Relaxed surfaces of MgTa2O6 (P42/mnm)

Miller indices refer to the conventional cell with roughly a = 4.7 Å, c = 9.2 Å. A slab's termination, or an adsorbate's site, needn't be the most stable one. Unless it was free, the lattice is the bulk crystal's, which may come from another functional.

A (110) slab (8 Mg, 48 O and 16 Ta atoms), relaxed in r2SCAN:
72
Lattice="6.6809 0 0 0 9.1911 0 0 0 27.6249" pbc="T T F"
O 0 0 7.338
O 0 2.972 7.38
O 0 6.219 7.38
Ta 0 1.551 8.477
Mg 0 4.596 8.487
Ta 0 7.64 8.477
O 2.059 1.648 8.645
O 4.622 1.648 8.645
O 2.059 7.544 8.645
O 4.622 7.544 8.645
O 2.117 4.596 8.676
O 4.564 4.596 8.676
Mg 3.34 0 8.98
Ta 3.34 3.045 9.021
Ta 3.34 6.146 9.021
O 0 0 9.9
O 0 2.972 10.067
O 0 6.22 10.067
O 3.34 3.028 10.859
O 3.34 6.163 10.859
O 3.34 0 10.98
Mg 0 0 11.871
Ta 0 3.055 11.944
Ta 0 6.136 11.944
O 1.371 1.625 12.107
O 5.31 1.625 12.107
O 1.267 4.596 12.092
O 5.414 4.596 12.092
O 1.371 7.566 12.107
O 5.31 7.566 12.107
Ta 3.34 1.526 12.314
Mg 3.34 4.596 12.329
Ta 3.34 7.665 12.314
O 3.34 0 13.537
O 3.34 2.968 13.557
O 3.34 6.223 13.557
O 0 0 14.088
O 0 2.968 14.067
O 0 6.223 14.067
Ta 0 1.526 15.311
Mg 0 4.596 15.296
Ta 0 7.665 15.311
O 1.969 1.625 15.518
O 4.712 1.625 15.518
O 2.074 4.596 15.533
O 4.607 4.596 15.533
O 1.969 7.566 15.518
O 4.712 7.566 15.518
Ta 3.34 3.055 15.681
Ta 3.34 6.136 15.681
Mg 3.34 0 15.754
O 0 0 16.645
O 0 3.028 16.766
O 0 6.163 16.766
O 3.34 2.972 17.558
O 3.34 6.22 17.558
O 3.34 0 17.725
Mg 0 0 18.644
Ta 0 3.045 18.604
Ta 0 6.146 18.604
O 1.224 4.596 18.949
O 5.457 4.596 18.949
O 1.282 1.648 18.979
O 5.399 1.648 18.979
O 1.282 7.544 18.979
O 5.399 7.544 18.979
Ta 3.34 1.551 19.148
Mg 3.34 4.596 19.138
Ta 3.34 7.64 19.148
O 3.34 2.972 20.245
O 3.34 6.219 20.245
O 3.34 0 20.287

A (100) slab (6 Mg, 36 O and 12 Ta atoms), relaxed in r2SCAN:
54
Lattice="4.7241 0 0 0 9.1911 0 0 0 28.622" pbc="T T F"
O 1.809 2.919 7.355
O 1.809 6.272 7.355
O 1.518 0 7.481
Mg 2.288 4.596 8.334
Ta 2.195 1.533 8.443
Ta 2.195 7.658 8.443
O 3.438 0 9.079
O 3.425 2.95 9.304
O 3.425 6.241 9.304
O 0.964 1.598 9.854
O 0.901 4.596 9.9
O 0.964 7.593 9.854
Mg 4.631 0 10.738
Ta 4.646 3.073 10.769
Ta 4.646 6.118 10.769
O 3.714 1.611 11.701
O 3.76 4.596 11.653
O 3.714 7.58 11.701
O 1.408 0 12.235
O 1.361 2.977 12.184
O 1.361 6.214 12.184
Ta 2.302 1.543 13.126
Mg 2.295 4.596 13.149
Ta 2.302 7.648 13.126
O 3.216 0 14.01
O 3.286 2.982 14.072
O 3.286 6.209 14.072
O 0.924 1.614 14.55
O 0.924 7.577 14.55
O 0.854 4.596 14.612
Mg 4.657 0 15.473
Ta 4.664 3.052 15.496
Ta 4.664 6.139 15.496
O 3.724 1.619 16.438
O 3.77 4.596 16.387
O 3.724 7.572 16.438
O 1.352 2.985 16.921
O 1.352 6.206 16.921
O 1.398 0 16.969
Ta 2.284 1.522 17.853
Mg 2.269 4.596 17.884
Ta 2.284 7.669 17.853
O 3.263 0 18.722
O 3.326 2.998 18.768
O 3.326 6.194 18.768
O 1.063 1.645 19.318
O 1.063 7.546 19.318
O 1.076 4.596 19.543
Ta 4.557 3.062 20.179
Ta 4.557 6.129 20.179
Mg 4.65 0 20.288
O 3.88 4.596 21.141
O 4.171 1.677 21.267
O 4.171 7.515 21.267
